Relaxed point defects in CaTa2O4 (Pbcm)

Each is one defect in a periodic cell, named by the atoms that it adds and removes. Nearby atoms may have rearranged, and its site needn't be the most stable one. Unless it was free, the lattice is the bulk crystal's, which may come from another functional.

One O vacancy (Ca16O63Ta32, charge -2), loosely relaxed in r2SCAN:
111
Lattice="-11.6335 0 0 -5.8168 10.126 0 0 0 -11.8987" pbc="T T T"
Ca -10.469 1.251 -11.872
Ca -4.792 1.33 -11.886
Ca -12.69 3.777 -11.898
Ca -4.841 6.228 -11.879
Ca -10.542 6.324 -11.87
Ca -12.705 8.863 -11.894
Ca -6.867 8.877 -11.89
Ca -7.346 3.681 -11.667
O -6.478 0.323 -10.299
O -0.679 0.34 -10.275
O -10.938 2.864 -10.316
O -5.145 2.897 -10.283
O -12.281 5.401 -10.299
O -6.5 5.422 -10.266
O -10.925 7.949 -10.294
O -5.116 7.931 -10.288
O -9.439 0.239 -10.226
O -3.611 0.357 -10.225
O -2.194 2.872 -10.223
O -9.355 5.407 -10.23
O -3.606 5.401 -10.226
O -13.809 7.917 -10.227
O -7.997 7.953 -10.208
Ta -9.384 1.993 -8.989
Ta -6.599 2.043 -8.98
Ta -12.348 2.027 -8.932
Ta -3.64 2.05 -8.93
Ta -10.822 4.536 -8.937
Ta -13.8 4.568 -8.944
Ta -7.934 4.605 -8.85
Ta -5.086 4.571 -8.909
Ta -15.246 7.092 -8.937
Ta -12.344 7.079 -8.94
Ta -9.43 7.112 -8.921
Ta -6.532 7.101 -8.91
Ta -16.695 9.6 -8.922
Ta -13.807 9.614 -8.937
Ta -10.885 9.629 -8.933
Ta -7.991 9.65 -8.923
O -2.188 2.883 -7.653
O -9.404 0.308 -7.64
O -6.499 0.336 -7.572
O -3.608 0.357 -7.636
O -0.672 0.362 -7.565
O -10.953 2.921 -7.565
O -8.006 2.85 -7.629
O -5.115 2.898 -7.551
O -12.3 5.408 -7.598
O -9.47 5.435 -7.608
O -3.575 5.406 -7.64
O -13.812 7.912 -7.643
O -5.098 7.949 -7.556
O -10.938 7.952 -7.575
O -8.008 7.963 -7.626
O -6.438 5.462 -7.485
Ca -10.52 1.294 -6.011
Ca -4.763 1.266 -5.979
Ca -12.695 3.808 -5.984
Ca -6.882 3.793 -5.967
Ca -4.723 6.31 -5.978
Ca -10.573 6.35 -5.961
Ca -12.736 8.868 -5.967
Ca -6.859 8.869 -5.956
O -12.327 2.19 -4.341
O -9.435 2.197 -4.268
O -6.513 2.186 -4.323
O -3.634 2.185 -4.267
O -13.834 4.724 -4.275
O -10.949 4.727 -4.332
O -8.019 4.726 -4.265
O -5.132 4.719 -4.328
O -15.256 7.257 -4.261
O -12.333 7.259 -4.323
O -9.446 7.26 -4.258
O -6.514 7.251 -4.323
O -16.762 9.791 -4.336
O -13.838 9.786 -4.257
O -10.956 9.786 -4.318
O -8.024 9.781 -4.269
Ta -9.456 0.499 -2.982
Ta -6.566 0.519 -2.965
Ta -3.639 0.495 -2.974
Ta -0.744 0.513 -2.986
Ta -10.903 3.045 -2.988
Ta -8 3.034 -2.978
Ta -5.089 3.045 -2.974
Ta -2.19 3.025 -2.99
Ta -12.38 5.575 -2.978
Ta -9.453 5.56 -2.978
Ta -6.561 5.572 -2.976
Ta -3.637 5.557 -2.981
Ta -13.83 8.089 -2.965
Ta -10.906 8.11 -2.971
Ta -8.006 8.09 -2.976
Ta -5.085 8.104 -2.976
O -9.44 2.205 -1.699
O -3.62 2.193 -1.695
O -13.832 4.714 -1.697
O -8.02 4.722 -1.689
O -5.116 4.718 -1.671
O -15.275 7.242 -1.681
O -9.444 7.255 -1.689
O -13.849 9.793 -1.68
O -8.014 9.786 -1.691
O -12.328 2.189 -1.646
O -6.524 2.211 -1.615
O -10.947 4.72 -1.628
O -12.33 7.248 -1.625
O -6.514 7.253 -1.628
O -16.766 9.792 -1.636
O -10.951 9.792 -1.62

One interstitial Ca atom (Ca17O64Ta32, charge +2), loosely relaxed in r2SCAN:
113
Lattice="-11.6335 0 0 -5.8168 10.126 0 0 0 -11.8987" pbc="T T T"
Ca -10.432 1.359 -11.896
Ca -6.675 3.564 -11.887
Ca -12.796 3.692 -11.898
O -6.511 5.413 -10.384
O -6.496 0.356 -10.263
O -5.096 2.845 -10.279
O -10.956 2.882 -10.263
O -12.379 5.381 -10.271
O -9.48 5.443 -10.324
O -10.965 7.963 -10.286
O -7.977 7.975 -10.297
O -5.105 7.952 -10.285
O -9.423 0.344 -10.203
O -3.591 0.343 -10.177
O -0.672 0.397 -10.232
O -8.018 2.862 -10.242
O -2.209 2.858 -10.168
O -3.6 5.389 -10.195
O -13.832 7.937 -10.209
Ta -8.01 4.571 -8.975
Ta -9.46 7.12 -8.965
Ta -12.364 2.034 -8.889
Ta -9.445 2.046 -8.923
Ta -6.553 2.023 -8.926
Ta -3.631 2.034 -8.893
Ta -13.825 4.567 -8.897
Ta -10.903 4.562 -8.944
Ta -5.079 4.552 -8.943
Ta -15.264 7.105 -8.921
Ta -12.377 7.091 -8.919
Ta -6.537 7.096 -8.949
Ta -16.694 9.623 -8.912
Ta -13.814 9.637 -8.913
Ta -10.889 9.618 -8.917
Ta -7.987 9.641 -8.92
O -8.014 2.9 -7.669
O -9.427 5.423 -7.695
O -8.01 7.923 -7.676
O -6.502 0.348 -7.575
O -3.609 0.326 -7.625
O -0.678 0.336 -7.561
O -9.421 0.352 -7.634
O -10.924 2.901 -7.572
O -5.142 2.891 -7.58
O -2.201 2.877 -7.61
O -12.309 5.417 -7.579
O -6.525 5.41 -7.623
O -3.636 5.408 -7.641
O -13.834 7.936 -7.638
O -10.932 7.933 -7.589
O -5.13 7.935 -7.583
Ca -10.562 1.26 -5.952
Ca -4.745 1.272 -5.951
Ca -6.926 3.818 -5.958
Ca -10.498 6.329 -5.951
Ca -4.74 6.328 -5.951
Ca -12.696 8.848 -5.957
Ca -12.696 3.812 -5.943
Ca -6.925 8.843 -5.942
O -12.324 2.183 -4.329
O -9.433 2.209 -4.275
O -6.501 2.195 -4.342
O -3.611 2.183 -4.265
O -13.84 4.722 -4.265
O -10.936 4.728 -4.311
O -5.135 4.725 -4.316
O -12.314 7.24 -4.322
O -6.53 7.246 -4.279
O -15.276 7.252 -4.258
O -16.78 9.769 -4.321
O -13.84 9.781 -4.292
O -10.929 9.76 -4.328
O -8.017 4.735 -4.227
O -9.433 7.237 -4.204
O -8.021 9.758 -4.234
Ta -9.449 0.499 -3.009
Ta -6.554 0.5 -3.012
Ta -3.633 0.487 -2.978
Ta -0.744 0.51 -2.976
Ta -10.898 3.041 -2.985
Ta -7.99 3.017 -2.981
Ta -5.071 3.033 -2.989
Ta -2.182 3.022 -2.988
Ta -12.384 5.566 -2.982
Ta -6.546 5.562 -2.95
Ta -3.633 5.554 -2.98
Ta -13.828 8.093 -3.004
Ta -10.91 8.098 -2.957
Ta -5.087 8.107 -2.959
Ta -9.462 5.539 -2.936
Ta -8.012 8.088 -2.925
O -6.494 2.134 -1.667
O -9.416 2.191 -1.725
O -3.613 2.19 -1.699
O -13.838 4.721 -1.691
O -15.239 7.271 -1.707
O -13.848 9.801 -1.731
O -8.024 9.796 -1.659
O -12.318 2.174 -1.637
O -10.969 4.697 -1.616
O -7.983 4.682 -1.601
O -5.109 4.707 -1.617
O -9.484 7.217 -1.579
O -12.383 7.275 -1.63
O -16.734 9.816 -1.624
O -10.961 9.779 -1.639
O -6.513 7.246 -1.516
Ca -4.616 1.171 -0.004
Ca -11.057 6.33 -0.001
Ca -8.065 6.33 -0.001
Ca -4.601 6.329 -0.001
Ca -12.796 8.967 -0.005
Ca -6.678 9.097 -0.016

One interstitial Ca atom (Ca17O64Ta32, charge +1, atomic moments summing to 0.7 μB), loosely relaxed in r2SCAN:
113
Lattice="-11.6335 0 0 -5.8168 10.126 0 0 0 -11.8987" pbc="T T T"
Ca -6.671 3.573 -11.888
Ca -12.793 3.69 -11.895
O -6.508 5.414 -10.379
O -6.498 0.357 -10.264
O -5.097 2.846 -10.279
O -10.964 2.881 -10.27
O -12.38 5.38 -10.276
O -9.482 5.442 -10.326
O -5.109 7.95 -10.285
O -10.965 7.963 -10.287
O -7.975 7.973 -10.293
O -9.427 0.343 -10.204
O -3.593 0.34 -10.177
O -0.674 0.396 -10.231
O -8.019 2.867 -10.242
O -2.212 2.855 -10.169
O -3.604 5.388 -10.195
O -13.834 7.936 -10.208
Ta -8.004 4.583 -8.973
Ta -9.458 7.124 -8.962
Ta -12.366 2.025 -8.889
Ta -6.555 2.024 -8.925
Ta -3.635 2.035 -8.892
Ta -9.453 2.051 -8.924
Ta -13.828 4.567 -8.898
Ta -10.901 4.556 -8.944
Ta -5.085 4.553 -8.938
Ta -15.27 7.106 -8.919
Ta -12.378 7.088 -8.918
Ta -6.538 7.088 -8.942
Ta -16.699 9.618 -8.909
Ta -13.815 9.639 -8.912
Ta -10.894 9.616 -8.915
Ta -7.985 9.638 -8.917
O -8.02 2.901 -7.666
O -9.427 5.422 -7.688
O -8.012 7.919 -7.667
O -6.505 0.35 -7.569
O -3.611 0.325 -7.622
O -0.68 0.336 -7.552
O -9.425 0.351 -7.632
O -10.935 2.9 -7.565
O -5.144 2.891 -7.575
O -2.203 2.875 -7.609
O -12.313 5.416 -7.575
O -6.521 5.412 -7.604
O -3.637 5.405 -7.638
O -13.838 7.933 -7.635
O -10.937 7.932 -7.582
O -5.133 7.936 -7.573
Ca -10.569 1.258 -5.953
Ca -6.924 3.821 -5.959
Ca -10.495 6.328 -5.951
Ca -4.747 6.33 -5.95
Ca -12.695 8.845 -5.958
Ca -4.75 1.273 -5.949
Ca -12.692 3.813 -5.946
Ca -6.918 8.84 -5.943
O -12.321 2.183 -4.335
O -9.429 2.209 -4.28
O -6.496 2.195 -4.347
O -3.611 2.182 -4.266
O -13.838 4.723 -4.268
O -10.936 4.728 -4.316
O -5.135 4.725 -4.323
O -12.311 7.239 -4.328
O -6.523 7.247 -4.297
O -15.273 7.255 -4.262
O -16.779 9.769 -4.33
O -13.835 9.782 -4.295
O -10.931 9.76 -4.33
O -8.015 4.739 -4.235
O -9.43 7.238 -4.208
O -8.019 9.759 -4.237
Ta -9.451 0.496 -3.011
Ta -6.555 0.504 -3.011
Ta -3.631 0.483 -2.978
Ta -0.74 0.511 -2.978
Ta -10.897 3.041 -2.987
Ta -7.986 3.02 -2.982
Ta -5.07 3.04 -2.991
Ta -2.179 3.02 -2.989
Ta -12.383 5.568 -2.982
Ta -6.545 5.574 -2.958
Ta -3.634 5.554 -2.982
Ta -13.825 8.091 -3.004
Ta -10.908 8.099 -2.957
Ta -5.089 8.109 -2.964
Ta -9.46 5.536 -2.937
Ta -8.004 8.082 -2.931
O -6.491 2.135 -1.667
O -9.412 2.193 -1.725
O -3.612 2.189 -1.699
O -13.837 4.72 -1.69
O -15.24 7.273 -1.708
O -13.848 9.802 -1.729
O -8.02 9.792 -1.661
O -12.317 2.174 -1.638
O -10.969 4.695 -1.615
O -7.979 4.685 -1.604
O -5.112 4.712 -1.618
O -9.482 7.218 -1.581
O -12.38 7.276 -1.625
O -16.733 9.816 -1.625
O -10.961 9.779 -1.635
O -6.512 7.248 -1.526
Ca -4.617 1.175 -0.002
Ca -10.434 1.354 -0.001
Ca -11.049 6.328 0
Ca -8.053 6.333 0.001
Ca -4.606 6.332 -0.001
Ca -12.798 8.964 -0.003
Ca -6.67 9.09 -0.012

One interstitial Ta atom (Ca16O64Ta33, charge +1), loosely relaxed in r2SCAN:
113
Lattice="-11.6335 0 0 -5.8168 10.126 0 0 0 -11.8987" pbc="T T T"
Ca -10.517 1.338 -11.869
Ca -6.638 3.529 -11.887
Ca -4.646 6.296 -11.864
O -10.873 8.745 -11.285
Ta -10.91 6.958 -10.865
O -5.083 2.81 -10.277
O -6.516 5.389 -10.344
O -9.413 0.319 -10.202
O -6.559 0.359 -10.231
O -3.504 0.352 -10.162
O -0.647 0.368 -10.223
O -10.923 2.885 -10.223
O -7.999 2.858 -10.211
O -2.142 2.885 -10.169
O -12.304 5.406 -10.197
O -9.494 5.407 -10.236
O -3.581 5.383 -10.158
O -7.929 7.914 -10.211
O -5.088 7.927 -10.248
O -13.857 7.888 -10.111
Ta -10.87 9.56 -9
Ta -12.341 2.017 -8.881
Ta -9.425 2.02 -8.905
Ta -6.534 1.993 -8.921
Ta -3.599 2.012 -8.916
Ta -13.815 4.541 -8.863
Ta -10.877 4.51 -8.857
Ta -7.978 4.536 -8.923
Ta -5.061 4.517 -8.926
Ta -15.275 7.082 -8.859
Ta -6.497 7.071 -8.905
Ta -16.679 9.607 -8.891
Ta -13.813 9.623 -8.884
Ta -7.95 9.628 -8.894
Ta -12.419 7.071 -8.766
Ta -9.369 7.081 -8.781
O -3.611 0.297 -7.652
O -9.411 0.348 -7.613
O -6.462 0.311 -7.599
O -2.192 2.845 -7.604
O -7.98 2.859 -7.644
O -5.111 2.852 -7.596
O -9.421 5.325 -7.577
O -6.495 5.37 -7.584
O -3.629 5.359 -7.598
O -13.887 7.982 -7.558
O -7.912 7.968 -7.604
O -0.657 0.337 -7.542
O -10.909 2.856 -7.541
O -12.277 5.343 -7.49
O -10.92 7.921 -7.493
O -5.115 7.923 -7.543
Ca -4.734 1.26 -5.977
Ca -10.565 1.239 -5.934
Ca -12.775 3.77 -5.868
Ca -6.979 3.831 -5.91
Ca -10.592 6.273 -5.883
Ca -4.774 6.29 -5.925
Ca -12.673 8.883 -5.92
Ca -6.875 8.873 -5.876
O -6.573 2.206 -4.361
O -10.988 9.76 -4.382
O -12.395 2.178 -4.276
O -9.518 2.223 -4.252
O -3.655 2.202 -4.266
O -11.015 4.704 -4.267
O -5.196 4.723 -4.295
O -12.385 7.212 -4.335
O -6.58 7.234 -4.263
O -16.852 9.774 -4.3
O -13.942 9.792 -4.33
O -13.903 4.713 -4.216
O -8.09 4.733 -4.206
O -15.358 7.239 -4.236
O -9.489 7.218 -4.207
O -8.064 9.766 -4.235
Ta -6.63 0.505 -3.069
Ta -9.529 0.504 -3.004
Ta -3.701 0.487 -3.009
Ta -8.064 3.016 -2.964
Ta -5.138 3.022 -2.985
Ta -13.893 8.091 -3.024
Ta -10.978 8.085 -2.973
Ta -0.815 0.513 -2.937
Ta -10.973 3.046 -2.934
Ta -2.257 3.017 -2.926
Ta -9.535 5.539 -2.905
Ta -12.446 5.578 -2.931
Ta -6.614 5.557 -2.926
Ta -3.696 5.551 -2.943
Ta -8.08 8.08 -2.927
Ta -5.155 8.102 -2.928
O -13.909 9.817 -1.786
O -11.039 9.799 -1.784
O -6.569 2.112 -1.688
O -3.726 2.147 -1.688
O -9.478 2.178 -1.694
O -15.293 7.285 -1.672
O -12.458 7.306 -1.682
O -12.385 2.177 -1.574
O -13.915 4.728 -1.64
O -11.015 4.723 -1.597
O -8.034 4.661 -1.576
O -5.177 4.696 -1.588
O -9.531 7.23 -1.631
O -16.8 9.804 -1.587
O -8.117 9.788 -1.649
O -6.586 7.235 -1.486
Ca -4.671 0.901 -0.008
Ca -12.643 3.891 -0.012
Ca -8.206 6.289 -0.034
Ca -13.071 8.917 -0.028
Ca -6.776 9.073 -0.008

One interstitial Ta atom (Ca16O64Ta33, charge +3, atomic moments summing to 1.6 μB), loosely relaxed in r2SCAN:
113
Lattice="-11.6335 0 0 -5.8168 10.126 0 0 0 -11.8987" pbc="T T T"
Ca -10.418 1.344 -11.886
Ca -6.67 3.588 -11.873
Ta -8.044 6.295 -11.896
Ca -4.626 6.327 -11.882
O -9.362 5.431 -10.419
O -6.544 5.435 -10.379
O -7.931 7.872 -10.39
O -6.48 0.345 -10.256
O -5.078 2.844 -10.271
O -10.932 2.868 -10.266
O -12.352 5.369 -10.28
O -5.084 7.941 -10.272
O -10.948 7.957 -10.297
O -9.401 0.329 -10.199
O -3.571 0.328 -10.195
O -0.652 0.385 -10.232
O -7.992 2.846 -10.23
O -2.187 2.845 -10.174
O -3.591 5.376 -10.196
O -13.814 7.924 -10.205
Ta -10.88 4.539 -8.968
Ta -7.982 4.549 -8.966
Ta -9.434 7.103 -9.002
Ta -12.341 2.02 -8.895
Ta -9.423 2.029 -8.921
Ta -6.528 2.009 -8.921
Ta -3.609 2.019 -8.9
Ta -5.054 4.538 -8.933
Ta -13.804 4.556 -8.907
Ta -15.242 7.09 -8.919
Ta -12.355 7.081 -8.933
Ta -6.509 7.081 -8.943
Ta -16.675 9.611 -8.911
Ta -13.792 9.623 -8.91
Ta -10.87 9.604 -8.929
Ta -7.962 9.63 -8.945
O -7.994 2.887 -7.663
O -9.412 5.416 -7.72
O -7.998 7.91 -7.703
O -9.404 0.338 -7.63
O -6.474 0.33 -7.579
O -3.582 0.302 -7.642
O -0.669 0.32 -7.573
O -10.905 2.897 -7.584
O -5.114 2.878 -7.582
O -2.175 2.864 -7.622
O -12.277 5.404 -7.604
O -6.506 5.399 -7.612
O -3.61 5.392 -7.639
O -13.805 7.917 -7.642
O -10.898 7.912 -7.62
O -5.115 7.924 -7.582
Ca -10.558 1.259 -5.954
Ca -4.723 1.256 -5.962
Ca -10.48 6.325 -5.969
Ca -4.725 6.317 -5.95
Ca -12.71 3.829 -5.942
Ca -6.937 3.82 -5.938
Ca -6.941 8.839 -5.947
Ca -12.712 8.856 -5.945
O -12.343 2.195 -4.334
O -9.444 2.225 -4.268
O -6.527 2.214 -4.317
O -3.641 2.199 -4.26
O -13.868 4.741 -4.264
O -10.955 4.745 -4.311
O -5.167 4.744 -4.293
O -12.336 7.257 -4.308
O -6.55 7.255 -4.266
O -16.796 9.774 -4.315
O -13.858 9.793 -4.281
O -10.953 9.772 -4.317
O -8.036 4.747 -4.208
O -9.457 7.249 -4.201
O -15.306 7.265 -4.24
O -8.04 9.768 -4.239
Ta -9.47 0.513 -3.005
Ta -6.575 0.516 -3.001
Ta -3.654 0.502 -2.978
Ta -0.764 0.526 -2.982
Ta -8.018 3.03 -2.959
Ta -5.092 3.048 -2.978
Ta -2.204 3.037 -2.992
Ta -10.922 3.052 -2.988
Ta -12.409 5.581 -2.981
Ta -3.655 5.567 -2.967
Ta -13.851 8.105 -2.992
Ta -9.493 5.552 -2.937
Ta -6.573 5.581 -2.93
Ta -10.933 8.113 -2.948
Ta -8.036 8.106 -2.931
Ta -5.11 8.126 -2.946
O -9.441 2.206 -1.722
O -6.519 2.151 -1.659
O -3.632 2.203 -1.702
O -13.857 4.733 -1.693
O -15.27 7.286 -1.695
O -13.871 9.816 -1.723
O -8.047 9.812 -1.667
O -12.34 2.185 -1.649
O -10.993 4.707 -1.627
O -5.128 4.72 -1.608
O -12.395 7.288 -1.628
O -16.752 9.829 -1.627
O -10.978 9.789 -1.637
O -8.046 4.766 -1.525
O -9.422 7.193 -1.54
O -6.62 7.233 -1.445
Ca -4.623 1.18 -0.002
Ca -12.801 3.705 -0.013
Ca -11.028 6.34 -0.018
Ca -12.809 8.97 -0.004
Ca -6.693 9.13 -0.036

One interstitial Ta atom (Ca16O64Ta33, charge -1), loosely relaxed in r2SCAN:
113
Lattice="-11.6335 0 0 -5.8168 10.126 0 0 0 -11.8987" pbc="T T T"
Ca -4.83 1.25 -11.896
Ca -10.464 1.366 -11.871
Ca -12.824 3.759 -11.894
Ca -6.98 3.812 -11.876
Ca -4.937 6.326 -11.861
Ca -10.739 6.191 -11.821
O -7.37 7.194 -11.179
Ta -8.956 8.136 -10.738
O -11.17 8.224 -10.683
O -3.656 0.265 -10.257
O -12.312 5.368 -10.259
O -5.013 7.958 -10.27
O -9.41 0.333 -10.213
O -6.551 0.372 -10.247
O -0.624 0.415 -10.227
O -8.007 2.838 -10.172
O -5.112 2.833 -10.235
O -2.193 2.845 -10.178
O -10.917 2.884 -10.242
O -6.447 5.231 -10.181
O -3.613 5.38 -10.214
O -13.843 7.91 -10.194
O -9.411 5.345 -10.073
Ta -12.325 7.089 -8.955
Ta -6.582 7.075 -9.036
Ta -12.343 2.029 -8.89
Ta -9.433 2.009 -8.887
Ta -6.544 1.987 -8.888
Ta -3.625 2.002 -8.911
Ta -10.876 4.522 -8.855
Ta -5.043 4.507 -8.878
Ta -13.807 4.556 -8.909
Ta -15.249 7.079 -8.924
Ta -16.676 9.604 -8.919
Ta -13.815 9.608 -8.912
Ta -10.933 9.566 -8.949
Ta -7.935 9.66 -8.885
Ta -7.973 4.505 -8.838
Ta -9.354 6.982 -8.596
O -9.409 0.304 -7.615
O -6.509 0.312 -7.562
O -3.646 0.28 -7.644
O -7.99 2.789 -7.582
O -2.202 2.846 -7.618
O -12.331 5.407 -7.554
O -3.584 5.392 -7.619
O -13.812 7.91 -7.645
O -5.125 7.917 -7.623
O -0.591 0.355 -7.544
O -5.094 2.825 -7.544
O -10.945 2.854 -7.532
O -9.416 5.159 -7.453
O -6.464 5.386 -7.538
O -10.985 7.984 -7.477
O -7.892 7.989 -7.549
Ca -10.522 1.272 -5.966
Ca -4.785 6.315 -5.987
Ca -12.717 8.836 -5.959
Ca -4.738 1.22 -5.949
Ca -12.742 3.796 -5.941
Ca -6.938 3.81 -5.922
Ca -10.62 6.299 -5.911
Ca -6.83 8.915 -5.905
O -16.778 9.807 -4.354
O -12.36 2.196 -4.327
O -9.455 2.23 -4.275
O -6.526 2.194 -4.325
O -3.65 2.187 -4.251
O -13.871 4.722 -4.257
O -10.986 4.723 -4.302
O -5.16 4.722 -4.326
O -12.355 7.244 -4.313
O -15.278 7.25 -4.286
O -6.544 7.256 -4.338
O -13.854 9.797 -4.288
O -10.966 9.778 -4.305
O -8.056 9.79 -4.255
O -8.057 4.747 -4.249
O -9.482 7.257 -4.225
Ta -9.467 0.521 -3.016
Ta -6.585 0.519 -2.987
Ta -3.657 0.493 -2.955
Ta -0.766 0.524 -2.988
Ta -8.023 3.047 -2.982
Ta -5.11 3.047 -2.969
Ta -2.221 3.028 -2.97
Ta -10.931 3.052 -2.98
Ta -12.418 5.577 -2.964
Ta -6.586 5.593 -2.983
Ta -3.67 5.566 -2.974
Ta -13.856 8.095 -2.99
Ta -8.033 8.097 -2.955
Ta -5.098 8.117 -3.018
Ta -9.487 5.569 -2.945
Ta -10.939 8.106 -2.947
O -9.447 2.214 -1.709
O -3.65 2.195 -1.667
O -13.877 4.725 -1.684
O -8.043 4.731 -1.686
O -15.31 7.266 -1.691
O -6.492 7.293 -1.716
O -16.725 9.839 -1.669
O -13.888 9.821 -1.736
O -8.009 9.795 -1.677
O -12.344 2.186 -1.622
O -6.544 2.196 -1.621
O -10.992 4.696 -1.617
O -5.169 4.73 -1.63
O -12.392 7.253 -1.626
O -9.502 7.254 -1.64
O -10.987 9.794 -1.633
Ca -6.54 9.054 -0.076
Ca -12.89 8.885 -0.02

One interstitial Ta atom (Ca16O64Ta33, charge -3), loosely relaxed in r2SCAN:
113
Lattice="-11.6335 0 0 -5.8168 10.126 0 0 0 -11.8987" pbc="T T T"
Ca -4.812 1.033 -11.885
Ca -6.927 3.696 -11.858
Ca -10.406 1.433 -11.849
Ca -12.781 3.771 -11.817
Ca -5.007 6.321 -11.845
Ca -12.904 8.823 -11.838
Ca -10.819 6.391 -11.706
O -7.32 7.2 -11.26
O -10.771 8.809 -11.308
Ta -8.866 8.247 -10.896
O -5.179 2.811 -10.266
O -5.053 7.976 -10.264
O -9.477 0.321 -10.18
O -6.65 0.341 -10.242
O -3.57 0.387 -10.203
O -0.65 0.445 -10.192
O -8.098 2.81 -10.195
O -10.994 2.876 -10.212
O -6.524 5.211 -10.221
O -12.404 5.38 -10.189
O -3.684 5.374 -10.196
O -2.236 2.859 -10.145
O -9.539 5.292 -10.108
O -13.9 7.874 -10.128
Ta -6.678 7.078 -9.073
Ta -10.992 9.469 -9.042
Ta -9.497 2.004 -8.857
Ta -6.603 1.972 -8.895
Ta -3.694 2.005 -8.896
Ta -13.893 4.541 -8.86
Ta -8.057 4.507 -8.877
Ta -5.128 4.502 -8.893
Ta -15.338 7.063 -8.887
Ta -16.738 9.604 -8.878
Ta -13.877 9.589 -8.869
Ta -7.987 9.663 -8.871
Ta -12.409 2.029 -8.841
Ta -10.96 4.518 -8.822
Ta -9.498 7.008 -8.765
Ta -12.432 7.052 -8.808
O -3.732 0.243 -7.661
O -9.462 0.308 -7.572
O -6.539 0.301 -7.563
O -8.053 2.805 -7.578
O -2.286 2.831 -7.562
O -6.561 5.4 -7.574
O -3.696 5.368 -7.594
O -8.017 7.947 -7.607
O -5.227 7.906 -7.584
O -0.653 0.351 -7.49
O -5.182 2.839 -7.534
O -10.993 2.854 -7.475
O -9.451 5.228 -7.495
O -12.392 5.35 -7.451
O -13.949 7.917 -7.549
O -11.023 7.97 -7.464
Ca -4.746 1.236 -5.978
Ca -6.928 3.806 -5.975
Ca -4.783 6.343 -5.956
Ca -12.691 8.828 -5.978
Ca -6.877 8.828 -5.968
Ca -10.561 1.268 -5.926
Ca -12.758 3.745 -5.923
Ca -10.604 6.297 -5.923
O -6.482 2.204 -4.361
O -10.913 9.765 -4.364
O -12.3 2.195 -4.293
O -9.419 2.227 -4.267
O -3.579 2.197 -4.276
O -10.93 4.719 -4.274
O -8.005 4.743 -4.251
O -5.097 4.72 -4.323
O -15.222 7.237 -4.271
O -12.31 7.226 -4.314
O -6.484 7.25 -4.338
O -16.729 9.792 -4.335
O -13.821 9.787 -4.3
O -7.974 9.784 -4.265
O -13.812 4.715 -4.22
O -9.42 7.237 -4.239
Ta -9.41 0.517 -3.006
Ta -6.533 0.515 -3.042
Ta -3.598 0.494 -3.003
Ta -0.706 0.517 -2.972
Ta -7.967 3.043 -2.994
Ta -5.054 3.036 -2.984
Ta -6.529 5.58 -2.982
Ta -13.8 8.09 -2.986
Ta -10.88 8.103 -2.978
Ta -7.975 8.091 -2.961
Ta -5.038 8.111 -3.007
Ta -2.168 3.018 -2.941
Ta -10.875 3.058 -2.947
Ta -12.356 5.573 -2.938
Ta -9.43 5.566 -2.925
Ta -3.615 5.559 -2.95
O -10.925 9.821 -1.786
O -9.373 2.213 -1.699
O -6.489 2.169 -1.664
O -3.626 2.158 -1.677
O -13.82 4.717 -1.653
O -7.964 4.712 -1.681
O -15.262 7.261 -1.669
O -9.445 7.264 -1.66
O -6.436 7.289 -1.727
O -16.658 9.842 -1.655
O -13.799 9.812 -1.736
O -7.961 9.785 -1.683
O -12.288 2.182 -1.587
O -10.93 4.724 -1.582
O -5.119 4.714 -1.63
O -12.339 7.27 -1.633
Ca -6.425 9.104 -0.023
